Relaxed structures from a DFT study of an adatom of Ge on free-standing monolayer 2H-MoS2

They can include metastable forms and reference structures, such as a clean host or a free molecule. Learned potentials proposed many of the starting structures, and made any amorphous part.

A slab (GeMo36S72, charge -2, net moment 2 μB), relaxed in r2SCAN+rVV10:
109
Lattice="19.0338 0 0 -9.5169 16.4837 0 0 0 19" pbc="T T F"
S 0.004 1.839 6.807
S 3.174 1.832 6.813
S 6.347 1.831 6.81
S 9.519 1.832 6.81
S 12.691 1.832 6.812
S 15.861 1.84 6.807
S -1.584 4.578 6.814
S 1.588 4.581 6.813
S 4.76 4.579 6.81
S 7.933 4.579 6.81
S 11.105 4.58 6.81
S 14.277 4.581 6.812
S -3.17 7.327 6.813
S 0.002 7.327 6.814
S 3.174 7.327 6.812
S 6.347 7.326 6.81
S 9.52 7.326 6.81
S 12.692 7.327 6.812
S -4.756 10.074 6.813
S -1.584 10.074 6.814
S 1.588 10.074 6.813
S 4.759 10.073 6.812
S 7.933 10.074 6.811
S 11.107 10.073 6.812
S -6.343 12.821 6.815
S -3.17 12.821 6.814
S 0.002 12.82 6.813
S 3.176 12.822 6.815
S 6.341 12.816 6.806
S 9.525 12.816 6.807
S -7.921 15.567 6.807
S -4.755 15.568 6.813
S -1.584 15.567 6.812
S 1.586 15.567 6.812
S 4.753 15.567 6.806
S 7.933 15.569 6.834
Mo 0.028 0.015 8.359
Mo 3.176 -0.001 8.364
Mo 6.348 0.001 8.363
Mo 9.518 0.001 8.363
Mo 12.689 -0.001 8.363
Mo 15.836 0.016 8.358
Mo -1.585 2.745 8.364
Mo 1.588 2.749 8.364
Mo 4.762 2.749 8.362
Mo 7.932 2.747 8.361
Mo 11.105 2.749 8.362
Mo 14.277 2.749 8.363
Mo -3.169 5.496 8.365
Mo 0.001 5.495 8.365
Mo 3.176 5.496 8.363
Mo 6.346 5.495 8.361
Mo 9.519 5.495 8.361
Mo 12.69 5.496 8.363
Mo -4.756 8.242 8.364
Mo -1.584 8.241 8.365
Mo 1.589 8.242 8.364
Mo 4.76 8.241 8.363
Mo 7.934 8.242 8.361
Mo 11.105 8.24 8.363
Mo -6.341 10.989 8.365
Mo -3.171 10.989 8.365
Mo 0.003 10.989 8.365
Mo 3.174 10.989 8.364
Mo 6.345 10.989 8.363
Mo 9.52 10.988 8.363
Mo -7.931 13.738 8.364
Mo -4.756 13.736 8.365
Mo -1.584 13.737 8.364
Mo 1.588 13.736 8.364
Mo 4.765 13.74 8.364
Mo 7.933 13.707 8.357
S 0.006 1.835 9.919
S 3.177 1.833 9.915
S 6.347 1.833 9.913
S 9.519 1.833 9.913
S 12.689 1.833 9.914
S 15.859 1.834 9.918
S -1.584 4.577 9.916
S 1.59 4.581 9.915
S 4.762 4.579 9.914
S 7.933 4.579 9.912
S 11.104 4.579 9.913
S 14.276 4.581 9.915
S -3.17 7.326 9.916
S 0.003 7.327 9.916
S 3.175 7.326 9.915
S 6.348 7.326 9.913
S 9.519 7.326 9.913
S 12.691 7.326 9.915
S -4.756 10.073 9.916
S -1.584 10.074 9.916
S 1.589 10.074 9.916
S 4.76 10.072 9.915
S 7.933 10.071 9.913
S 11.105 10.072 9.915
S -6.344 12.822 9.916
S -3.17 12.821 9.916
S 0.002 12.821 9.916
S 3.177 12.822 9.915
S 6.347 12.816 9.918
S 9.519 12.816 9.918
S -7.924 15.57 9.919
S -4.754 15.569 9.915
S -1.584 15.569 9.915
S 1.586 15.569 9.915
S 4.756 15.571 9.918
S 7.932 15.568 9.903
Ge 7.934 15.571 12.194

A slab (GeMo36S72, charge -2), relaxed in HSE06:
109
Lattice="18.902 0 0 -9.451 16.3696 0 0 0 19" pbc="T T F"
S 0.002 1.823 6.998
S 3.155 1.821 6.999
S 6.308 1.822 7.006
S 9.457 1.821 7.016
S 12.598 1.81 7.019
S 15.752 1.826 7.002
S 7.881 4.55 7.012
S 11.028 4.547 7.021
S 14.172 4.541 7.018
S -1.582 4.551 7.008
S 1.576 4.551 7.002
S 4.732 4.552 7.006
S -3.157 7.272 7.012
S -0.006 7.276 7.007
S 3.152 7.279 7.007
S 6.306 7.28 7.017
S 9.453 7.277 7.021
S 12.598 7.273 7.019
S -4.731 9.999 7.012
S -1.587 9.996 7.005
S 1.571 10.003 7.007
S 4.727 10.004 7.001
S 7.866 10.004 7.019
S 11.019 10.002 7.018
S -6.3 12.724 7.007
S -3.152 12.726 7.007
S -0.002 12.728 7.006
S 3.131 12.72 6.974
S 6.317 12.736 7.015
S 9.459 12.728 7.001
S -7.871 15.459 6.997
S -4.721 15.458 7.002
S -1.571 15.459 7.006
S 1.577 15.461 7
S 4.738 15.472 7.014
S 7.895 15.472 6.957
Mo 3.156 0.003 8.543
Mo 6.3 0 8.549
Mo -1.573 2.73 8.548
Mo 1.581 2.731 8.544
Mo 4.726 2.729 8.548
Mo 3.15 5.455 8.55
Mo -0.016 10.903 8.549
Mo 3.158 10.916 8.543
Mo -7.873 13.641 8.547
Mo -1.578 13.636 8.55
Mo 1.581 13.646 8.543
Mo 4.692 13.623 8.527
Mo 7.899 13.707 8.527
Mo 6.368 16.355 8.529
Mo 9.445 16.366 8.538
Mo 7.878 2.733 8.557
Mo 11.03 2.729 8.564
Mo 14.177 2.721 8.563
Mo 0.001 5.457 8.552
Mo 6.306 5.456 8.558
Mo 9.447 5.454 8.566
Mo 12.604 5.457 8.566
Mo 15.745 5.456 8.559
Mo -1.581 8.183 8.556
Mo 1.569 8.185 8.551
Mo 4.724 8.193 8.556
Mo 7.879 8.188 8.564
Mo 11.028 8.186 8.566
Mo 14.173 8.183 8.562
Mo -3.155 10.908 8.556
Mo 6.278 10.901 8.552
Mo 9.446 10.917 8.563
Mo 12.598 10.907 8.559
Mo -4.725 13.641 8.551
Mo 0.006 16.364 8.555
Mo 3.13 16.355 8.551
S 0.005 1.818 10.09
S 3.15 1.818 10.091
S 6.3 1.819 10.098
S 9.452 1.816 10.102
S 12.604 1.8 10.107
S 15.765 1.8 10.088
S -1.575 4.544 10.099
S 1.576 4.545 10.095
S 4.726 4.546 10.098
S 7.874 4.545 10.11
S 11.029 4.544 10.113
S 14.179 4.54 10.108
S -3.151 7.274 10.107
S -0.001 7.275 10.098
S 3.145 7.276 10.097
S 6.299 7.277 10.103
S 9.451 7.278 10.113
S 12.602 7.275 10.113
S -4.726 10.003 10.107
S -1.582 9.999 10.103
S 1.577 10.008 10.09
S 4.717 10.002 10.113
S 7.862 10.015 10.107
S 11.021 10.009 10.108
S -6.303 12.733 10.098
S -3.151 12.731 10.098
S 0.005 12.731 10.09
S 3.151 12.732 10.09
S 9.442 12.753 10.087
S -7.874 15.464 10.09
S -4.727 15.462 10.094
S -1.577 15.455 10.097
S 1.57 15.453 10.111
S 7.876 15.459 10.124
S 6.276 12.825 10.188
S 4.794 15.391 10.19
Ge 5.62 14.147 12.043

A slab (GeMo36S72, charge +2), relaxed in HSE06:
109
Lattice="18.902 0 0 -9.451 16.3696 0 0 0 19" pbc="T T F"
S 3.157 1.822 7.145
S 6.307 1.822 7.146
S 7.881 4.55 7.148
S 1.583 4.55 7.148
S 4.732 4.551 7.146
S -4.719 15.465 7.148
S 0.007 1.818 7.163
S 9.457 1.818 7.164
S 12.603 1.8 7.191
S 15.762 1.801 7.19
S -1.568 4.545 7.155
S 11.031 4.544 7.156
S 14.183 4.534 7.164
S -3.141 7.278 7.152
S 0.012 7.282 7.156
S 3.161 7.281 7.164
S 6.303 7.281 7.164
S 9.451 7.281 7.156
S 12.605 7.277 7.152
S -4.719 10.011 7.152
S -1.553 10.016 7.165
S 1.603 10.015 7.192
S 4.732 10.011 7.201
S 7.861 10.015 7.191
S 11.018 10.015 7.164
S -6.298 12.739 7.155
S -3.139 12.739 7.156
S 0.024 12.75 7.192
S 9.441 12.749 7.19
S -7.873 15.466 7.163
S -1.565 15.466 7.164
S 1.584 15.462 7.201
S 7.879 15.462 7.199
S 3.176 12.746 7.265
S 6.288 12.746 7.264
S 4.732 15.442 7.264
Mo 0.02 0.012 8.729
Mo 3.161 0.008 8.7
Mo 6.302 0.007 8.701
Mo 9.443 0.012 8.731
Mo -1.56 2.736 8.717
Mo 1.587 2.734 8.7
Mo 4.732 2.732 8.693
Mo 7.876 2.734 8.701
Mo 11.024 2.736 8.718
Mo 14.183 2.724 8.73
Mo -3.142 5.458 8.703
Mo 0.009 5.459 8.7
Mo 3.158 5.454 8.701
Mo 6.306 5.454 8.701
Mo 9.454 5.458 8.701
Mo 12.606 5.458 8.703
Mo -4.719 8.188 8.698
Mo -1.566 8.188 8.704
Mo 1.582 8.179 8.719
Mo 4.732 8.172 8.731
Mo 7.882 8.179 8.718
Mo 11.03 8.188 8.703
Mo -6.295 10.919 8.703
Mo -3.143 10.919 8.704
Mo 0.013 10.921 8.732
Mo 9.451 10.92 8.73
Mo -4.719 13.648 8.7
Mo -7.861 13.65 8.717
Mo -1.577 13.65 8.719
Mo 12.576 0.006 8.771
Mo 15.79 0.006 8.77
Mo 3.171 10.888 8.772
Mo 6.294 10.888 8.771
Mo 4.732 13.645 8.829
Mo 1.564 13.671 8.772
Mo 7.901 13.671 8.77
S 3.164 1.826 10.247
S 6.299 1.827 10.247
S 1.584 4.548 10.249
S 4.732 4.542 10.247
S 7.879 4.549 10.249
S -3.146 7.28 10.249
S 12.609 7.28 10.248
S -4.719 10.005 10.249
S -4.72 15.467 10.249
S 0.027 1.841 10.264
S 9.437 1.841 10.265
S 12.588 1.856 10.285
S 15.778 1.856 10.284
S -1.563 4.562 10.255
S 11.027 4.562 10.256
S 14.183 4.56 10.258
S 0 7.268 10.256
S 3.151 7.251 10.266
S 6.313 7.252 10.265
S 9.464 7.268 10.256
S 4.732 9.948 10.315
S -1.577 10.002 10.259
S 1.563 9.973 10.286
S 7.902 9.973 10.285
S 11.041 10.002 10.258
S -6.282 12.735 10.255
S -3.157 12.735 10.256
S -0.033 12.736 10.286
S 6.385 12.692 10.35
S 9.497 12.736 10.284
S -7.843 15.472 10.264
S -1.596 15.472 10.266
S 1.531 15.494 10.315
S 7.933 15.493 10.313
S 3.08 12.691 10.352
S 4.733 15.553 10.35
Ge 4.736 13.647 11.855

A slab (GeMo36S72, charge +1, net moment 1 μB), relaxed in HSE06:
109
Lattice="18.902 0 0 -9.451 16.3696 0 0 0 19" pbc="T T F"
S -0.014 1.81 7.017
S 3.141 1.81 7.019
S 6.286 1.816 7.009
S 9.437 1.817 7.003
S 12.587 1.816 7.009
S 15.733 1.81 7.019
S -1.592 4.541 7.001
S 1.563 4.541 7.001
S 4.713 4.541 7
S 7.862 4.542 6.996
S 11.012 4.542 6.996
S 14.161 4.541 7
S -3.165 7.273 6.993
S -0.014 7.274 6.994
S 3.136 7.273 6.993
S 6.286 7.271 6.992
S 9.437 7.269 6.991
S 12.588 7.271 6.992
S -4.74 10.004 6.997
S -1.591 10.007 6.997
S 1.562 10.007 6.997
S 4.711 10.004 6.997
S 7.861 9.999 6.997
S 11.013 9.999 6.997
S -6.318 12.733 7.015
S -3.171 12.74 7.009
S -0.015 12.737 7.004
S 3.143 12.739 7.009
S 6.29 12.733 7.014
S 9.437 12.725 7.008
S -4.748 15.47 7.026
S -1.592 15.463 7.009
S 1.563 15.462 7.009
S 4.719 15.47 7.025
S -7.889 15.463 7.052
S 7.861 15.463 7.052
Mo -0.014 5.456 8.545
Mo 3.138 5.457 8.546
Mo 6.288 5.455 8.544
Mo 9.437 5.454 8.542
Mo 12.585 5.455 8.543
Mo 15.735 5.457 8.545
Mo -1.59 8.184 8.541
Mo 1.561 8.184 8.541
Mo 4.712 8.182 8.542
Mo 7.861 8.178 8.541
Mo 11.012 8.178 8.541
Mo 14.162 8.182 8.542
Mo -3.166 10.913 8.548
Mo -0.014 10.914 8.546
Mo 3.138 10.912 8.548
Mo 3.147 0.016 8.59
Mo 6.29 0.002 8.564
Mo 9.437 0.001 8.555
Mo 12.583 0.002 8.564
Mo 15.726 0.016 8.589
Mo 18.888 0.017 8.585
Mo 1.565 2.731 8.56
Mo 4.716 2.732 8.561
Mo 7.863 2.729 8.552
Mo 11.01 2.729 8.551
Mo 14.158 2.732 8.56
Mo 17.308 2.731 8.56
Mo 6.285 10.905 8.55
Mo 9.437 10.899 8.551
Mo 12.588 10.905 8.551
Mo -4.744 13.644 8.566
Mo -1.59 13.643 8.555
Mo 1.561 13.643 8.555
Mo 4.716 13.644 8.565
Mo 7.873 13.615 8.57
Mo 11.001 13.615 8.57
S 3.147 1.844 10.12
S 6.295 1.826 10.108
S 9.437 1.822 10.101
S 12.578 1.826 10.107
S 15.726 1.843 10.119
S -0.014 1.852 10.114
S -1.592 4.559 10.098
S 1.563 4.559 10.098
S 4.716 4.558 10.098
S 7.864 4.55 10.094
S 11.01 4.55 10.094
S 14.158 4.558 10.097
S -3.165 7.277 10.091
S -0.014 7.277 10.09
S 3.136 7.277 10.091
S 6.287 7.273 10.09
S 9.437 7.27 10.089
S 12.587 7.272 10.09
S -4.737 9.994 10.095
S -1.589 10.001 10.092
S 1.56 10.001 10.092
S 4.708 9.994 10.095
S 7.859 9.986 10.095
S 11.014 9.986 10.095
S -6.311 12.71 10.109
S -3.162 12.727 10.103
S -0.014 12.728 10.1
S 3.134 12.727 10.103
S 6.282 12.71 10.108
S 9.437 12.696 10.117
S -7.886 15.43 10.138
S 7.857 15.431 10.138
S -4.72 15.46 10.12
S -1.583 15.459 10.106
S 1.554 15.459 10.106
S 4.692 15.46 10.119
Ge 9.434 15.604 12.009

A slab (GeMo36S72, charge +1, net moment 1 μB), relaxed in HSE06:
109
Lattice="18.902 0 0 -9.451 16.3696 0 0 0 19" pbc="T T F"
S 3.149 1.819 7.007
S 6.298 1.817 6.996
S 9.448 1.817 6.991
S 12.599 1.82 6.998
S 15.75 1.824 7.017
S -1.587 4.532 7.024
S 1.569 4.541 7.013
S 4.722 4.547 6.996
S 7.874 4.547 6.99
S 11.024 4.547 6.994
S 14.172 4.545 7.008
S -3.158 7.269 7.008
S -0.01 7.262 7.008
S 3.143 7.272 6.996
S 6.297 7.275 6.99
S 9.449 7.274 6.994
S 12.596 7.273 7.002
S -4.736 10.001 7.007
S -1.587 9.998 7.002
S 1.565 9.997 6.995
S 4.72 10.001 6.991
S 7.875 10.002 6.998
S 11.021 10.002 7.007
S -6.321 12.731 7.024
S -3.167 12.731 7.008
S -0.011 12.728 6.995
S 3.144 12.729 6.992
S 6.299 12.729 6.998
S 9.454 12.729 7.017
S -7.885 15.454 7.05
S -4.735 15.459 7.013
S -1.582 15.457 6.996
S 1.57 15.458 6.992
S 4.722 15.462 6.999
S 7.876 15.461 7.014
S -0.011 1.815 7.05
Mo 6.301 0 8.549
Mo 9.446 -0.002 8.54
Mo 12.593 -0.002 8.544
Mo 4.731 2.732 8.549
Mo 7.875 2.728 8.539
Mo 11.019 2.727 8.542
Mo 3.15 5.458 8.549
Mo 6.3 5.457 8.539
Mo 9.446 5.455 8.541
Mo 12.593 5.454 8.55
Mo 1.569 8.18 8.547
Mo 4.721 8.183 8.54
Mo 7.871 8.181 8.542
Mo 11.019 8.18 8.55
Mo -0.008 10.909 8.545
Mo 3.144 10.909 8.54
Mo 6.294 10.908 8.543
Mo -1.583 13.64 8.547
Mo 1.568 13.639 8.54
Mo 4.719 13.638 8.543
Mo 3.16 0.02 8.568
Mo 15.74 -0.001 8.557
Mo 1.597 2.729 8.568
Mo 14.164 2.727 8.559
Mo 17.301 2.727 8.588
Mo -0.007 5.448 8.564
Mo 15.741 5.455 8.563
Mo -1.583 8.18 8.554
Mo 14.168 8.181 8.554
Mo -3.159 10.909 8.554
Mo 9.443 10.904 8.558
Mo 12.594 10.906 8.563
Mo -4.737 13.64 8.564
Mo 7.868 13.633 8.557
Mo 11.011 13.621 8.588
Mo 9.429 16.357 8.582
S 0.017 1.831 10.135
S 3.174 1.834 10.115
S 6.31 1.823 10.094
S 9.446 1.817 10.089
S 12.583 1.814 10.096
S 15.717 1.812 10.118
S 7.873 4.547 10.088
S 11.015 4.544 10.093
S 14.159 4.548 10.106
S -1.592 4.561 10.118
S 1.585 4.558 10.107
S 4.733 4.555 10.094
S -3.16 7.278 10.105
S -0.004 7.277 10.102
S 3.15 7.279 10.093
S 6.296 7.273 10.088
S 9.442 7.269 10.093
S 12.591 7.27 10.1
S -4.728 9.995 10.105
S -1.579 10.002 10.098
S 1.57 10.002 10.091
S 4.717 10 10.089
S 7.862 9.991 10.096
S 11.017 9.989 10.106
S -6.298 12.712 10.118
S -3.152 12.729 10.102
S -0.004 12.73 10.091
S 3.141 12.727 10.088
S 6.284 12.721 10.095
S 9.427 12.706 10.117
S 7.84 15.44 10.111
S -7.857 15.469 10.136
S -4.712 15.464 10.107
S -1.573 15.459 10.093
S 1.567 15.456 10.089
S 4.707 15.453 10.095
Ge 0.665 0.387 12.01

A slab (GeMo36S72, net moment 2 μB), relaxed in HSE06:
109
Lattice="18.902 0 0 -9.451 16.3696 0 0 0 19" pbc="T T F"
S 0.001 1.823 6.97
S 3.153 1.82 6.967
S 6.303 1.82 6.97
S 9.452 1.82 6.977
S 12.596 1.814 6.982
S 15.752 1.82 6.979
S -1.578 4.548 6.973
S 1.575 4.549 6.968
S 4.728 4.549 6.97
S 7.877 4.548 6.974
S 11.025 4.546 6.979
S 14.173 4.541 6.98
S -3.155 7.273 6.974
S -0.004 7.275 6.97
S 3.15 7.275 6.971
S 6.302 7.276 6.977
S 9.449 7.275 6.979
S 12.597 7.273 6.978
S -4.73 10.001 6.974
S -1.58 10.001 6.971
S 1.572 10.001 6.972
S 4.726 10 6.975
S 7.869 10.002 6.982
S 11.019 10.003 6.98
S -6.301 12.729 6.973
S -3.153 12.729 6.97
S -0.004 12.73 6.972
S 3.134 12.723 6.963
S 6.309 12.731 6.989
S 9.453 12.732 6.978
S -7.872 15.459 6.97
S -4.724 15.459 6.968
S -1.576 15.459 6.97
S 1.572 15.462 6.975
S 4.729 15.468 6.989
S 7.883 15.465 6.974
Mo 0.01 0.006 8.519
Mo 3.155 0.001 8.515
Mo 6.3 0 8.516
Mo 9.446 -0.001 8.522
Mo 12.583 0.001 8.526
Mo 15.78 0.004 8.53
Mo -1.573 2.731 8.523
Mo 1.579 2.731 8.515
Mo 4.727 2.729 8.516
Mo 7.875 2.729 8.521
Mo 11.025 2.729 8.528
Mo 14.176 2.723 8.531
Mo 0 5.457 8.518
Mo 3.15 5.456 8.517
Mo 6.301 5.455 8.521
Mo 9.449 5.455 8.526
Mo 12.599 5.455 8.527
Mo 15.75 5.456 8.523
Mo -1.578 8.183 8.52
Mo 1.571 8.182 8.518
Mo 4.722 8.18 8.523
Mo 7.876 8.183 8.529
Mo 11.024 8.183 8.527
Mo 14.174 8.183 8.523
Mo -3.154 10.911 8.52
Mo -0.005 10.91 8.519
Mo 3.149 10.905 8.519
Mo 6.292 10.897 8.528
Mo 9.446 10.915 8.531
Mo 12.6 10.912 8.523
Mo -7.872 13.642 8.522
Mo -4.726 13.641 8.518
Mo -1.58 13.639 8.518
Mo 1.567 13.643 8.519
Mo 4.707 13.631 8.507
Mo 7.895 13.664 8.529
S 0.009 1.825 10.067
S 3.153 1.82 10.062
S 6.299 1.818 10.065
S 9.446 1.818 10.071
S 12.598 1.818 10.079
S 15.759 1.825 10.075
S -1.573 4.55 10.069
S 1.577 4.548 10.064
S 4.724 4.545 10.065
S 7.873 4.545 10.071
S 11.024 4.548 10.075
S 14.176 4.547 10.074
S -3.152 7.275 10.07
S -0.002 7.274 10.067
S 3.145 7.271 10.067
S 6.298 7.271 10.071
S 9.451 7.273 10.075
S 12.601 7.275 10.073
S -4.727 10.003 10.07
S -1.579 10.001 10.068
S 1.571 9.999 10.066
S 4.717 9.989 10.077
S 7.874 10 10.079
S 11.026 10.004 10.073
S -6.297 12.732 10.069
S -3.153 12.731 10.066
S -0.006 12.73 10.066
S 3.14 12.726 10.064
S 9.46 12.735 10.075
S 6.296 12.776 10.109
S 4.763 15.433 10.113
S -7.866 15.464 10.066
S -4.724 15.461 10.064
S -1.582 15.458 10.067
S 1.559 15.46 10.076
S 7.899 15.473 10.08
Ge 5.486 14.077 12.037

A slab (GeMo36S72, charge -1, net moment 3 μB), relaxed in HSE06:
109
Lattice="18.902 0 0 -9.451 16.3696 0 0 0 19" pbc="T T F"
S 0.002 1.826 6.802
S 3.151 1.817 6.806
S 6.302 1.819 6.805
S 9.45 1.818 6.805
S 12.602 1.817 6.807
S 15.751 1.826 6.802
S -1.575 4.546 6.808
S 1.576 4.55 6.806
S 4.725 4.548 6.804
S 7.876 4.546 6.804
S 11.027 4.548 6.805
S 14.175 4.549 6.806
S -3.149 7.276 6.807
S -0.002 7.276 6.807
S 3.149 7.275 6.806
S 6.301 7.276 6.804
S 9.45 7.275 6.804
S 12.602 7.275 6.806
S -4.726 10.004 6.807
S -1.575 10.003 6.808
S 1.575 10.005 6.807
S 4.722 10.003 6.806
S 7.876 10.002 6.806
S 11.029 10.003 6.806
S -6.301 12.731 6.809
S -3.149 12.732 6.807
S -0.001 12.732 6.807
S 3.151 12.731 6.809
S 6.297 12.727 6.801
S 9.455 12.726 6.801
S -7.867 15.459 6.802
S -4.724 15.459 6.806
S -1.575 15.457 6.806
S 1.574 15.46 6.806
S 4.718 15.458 6.802
S 7.876 15.459 6.824
Mo 0.023 0.012 8.346
Mo 15.73 0.012 8.346
Mo 4.727 2.729 8.35
Mo 7.876 2.728 8.349
Mo 11.025 2.729 8.35
Mo 6.301 5.456 8.349
Mo 9.451 5.456 8.349
Mo 7.876 8.183 8.349
Mo 7.876 13.615 8.346
Mo 6.302 -0.001 8.351
Mo 9.45 -0.001 8.351
Mo -1.575 2.726 8.352
Mo 1.576 2.731 8.351
Mo 14.176 2.731 8.351
Mo -3.151 5.457 8.352
Mo 0 5.457 8.352
Mo 3.151 5.457 8.351
Mo 12.6 5.457 8.351
Mo -4.725 8.185 8.352
Mo -1.575 8.185 8.353
Mo 1.575 8.185 8.352
Mo 4.725 8.184 8.351
Mo 11.026 8.184 8.35
Mo -6.3 10.912 8.352
Mo -3.15 10.913 8.353
Mo 0 10.913 8.353
Mo 3.15 10.912 8.352
Mo 6.298 10.911 8.35
Mo 9.454 10.911 8.35
Mo -4.725 13.642 8.352
Mo -1.575 13.641 8.352
Mo 1.574 13.642 8.352
Mo 4.729 13.642 8.352
Mo 11.023 13.642 8.352
Mo -6.297 16.368 8.351
Mo 3.147 16.367 8.351
S 0.003 1.822 9.899
S 3.154 1.819 9.895
S 6.302 1.82 9.895
S 9.45 1.819 9.895
S 12.599 1.818 9.895
S 15.749 1.822 9.899
S -1.575 4.545 9.897
S 1.578 4.55 9.896
S 4.726 4.548 9.895
S 7.876 4.546 9.894
S 11.026 4.548 9.895
S 14.174 4.549 9.896
S -3.15 7.276 9.898
S -0.001 7.276 9.898
S 3.151 7.274 9.896
S 6.302 7.275 9.895
S 9.449 7.274 9.895
S 12.601 7.274 9.896
S -4.726 10.004 9.898
S -1.575 10.003 9.898
S 1.576 10.004 9.898
S 4.723 10.002 9.897
S 7.876 10 9.895
S 11.028 10.002 9.897
S -6.302 12.731 9.896
S -3.149 12.732 9.898
S -0.001 12.732 9.898
S 3.152 12.731 9.897
S 6.302 12.728 9.899
S 9.45 12.727 9.899
S -7.87 15.463 9.899
S -4.724 15.461 9.897
S -1.575 15.459 9.897
S 1.573 15.461 9.897
S 4.721 15.462 9.899
S 7.877 15.458 9.891
Ge 7.88 15.475 12.199

A slab (GeMo36S72, charge -1, net moment 1 μB), relaxed in HSE06:
109
Lattice="18.902 0 0 -9.451 16.3696 0 0 0 19" pbc="T T F"
S 0.004 1.825 6.798
S 3.153 1.82 6.803
S 6.302 1.82 6.801
S 9.453 1.819 6.801
S 12.605 1.82 6.803
S 15.751 1.827 6.798
S -1.572 4.548 6.805
S 4.727 4.547 6.801
S 7.879 4.549 6.801
S 11.027 4.549 6.801
S 14.178 4.549 6.803
S 1.576 4.55 6.803
S -3.149 7.277 6.804
S 0.002 7.275 6.804
S 3.153 7.277 6.803
S 6.301 7.277 6.801
S 9.453 7.275 6.801
S 12.605 7.277 6.802
S -4.723 10.004 6.804
S -1.572 10.005 6.805
S 1.576 10.005 6.804
S 4.726 10.003 6.803
S 7.879 10.006 6.803
S 11.029 10.004 6.803
S -6.298 12.734 6.805
S -3.149 12.733 6.804
S 0.002 12.732 6.804
S 3.154 12.734 6.805
S 6.298 12.729 6.798
S 9.457 12.727 6.798
S -7.868 15.46 6.798
S -4.722 15.46 6.803
S -1.572 15.461 6.803
S 1.575 15.461 6.803
S 4.722 15.459 6.798
S 7.879 15.462 6.819
Mo 0.023 0.013 8.343
Mo 3.154 0 8.348
Mo 6.303 0.002 8.348
Mo 9.452 0.002 8.348
Mo 12.602 0 8.348
Mo 15.734 0.013 8.343
Mo -1.574 2.726 8.349
Mo 1.577 2.731 8.348
Mo 4.728 2.73 8.347
Mo 7.878 2.729 8.346
Mo 11.027 2.73 8.346
Mo 14.179 2.732 8.348
Mo -3.149 5.458 8.349
Mo 0.002 5.457 8.349
Mo 3.153 5.458 8.348
Mo 6.303 5.458 8.346
Mo 9.453 5.458 8.346
Mo 12.603 5.458 8.347
Mo -4.724 8.186 8.349
Mo -1.573 8.186 8.349
Mo 1.577 8.186 8.349
Mo 4.728 8.185 8.348
Mo 7.878 8.185 8.346
Mo 11.028 8.185 8.347
Mo -6.299 10.914 8.349
Mo -3.149 10.914 8.349
Mo 0.002 10.914 8.35
Mo 3.152 10.914 8.349
Mo 6.301 10.914 8.348
Mo 9.455 10.913 8.347
Mo -7.877 13.644 8.348
Mo -4.723 13.643 8.349
Mo -1.573 13.643 8.349
Mo 1.577 13.643 8.349
Mo 4.731 13.644 8.349
Mo 7.878 13.62 8.343
S 0.005 1.821 9.896
S 3.155 1.822 9.893
S 6.302 1.821 9.892
S 9.453 1.82 9.892
S 12.602 1.822 9.892
S 15.749 1.822 9.896
S -1.572 4.547 9.893
S 1.578 4.55 9.894
S 4.728 4.547 9.892
S 7.879 4.549 9.891
S 11.026 4.549 9.892
S 14.177 4.548 9.893
S -3.15 7.277 9.894
S 0.002 7.275 9.894
S 3.154 7.277 9.893
S 6.302 7.276 9.892
S 9.453 7.275 9.892
S 12.604 7.277 9.893
S -4.724 10.004 9.894
S -1.572 10.005 9.894
S 1.576 10.005 9.894
S 4.727 10.002 9.893
S 7.879 10.003 9.892
S 11.028 10.003 9.893
S -6.3 12.734 9.893
S -3.15 12.734 9.894
S 0.002 12.732 9.894
S 3.155 12.735 9.893
S 6.303 12.73 9.896
S 9.453 12.728 9.896
S -7.871 15.464 9.896
S -4.722 15.461 9.894
S -1.572 15.463 9.893
S 1.575 15.463 9.893
S 4.725 15.463 9.896
S 7.879 15.462 9.89
Ge 7.892 15.467 12.202
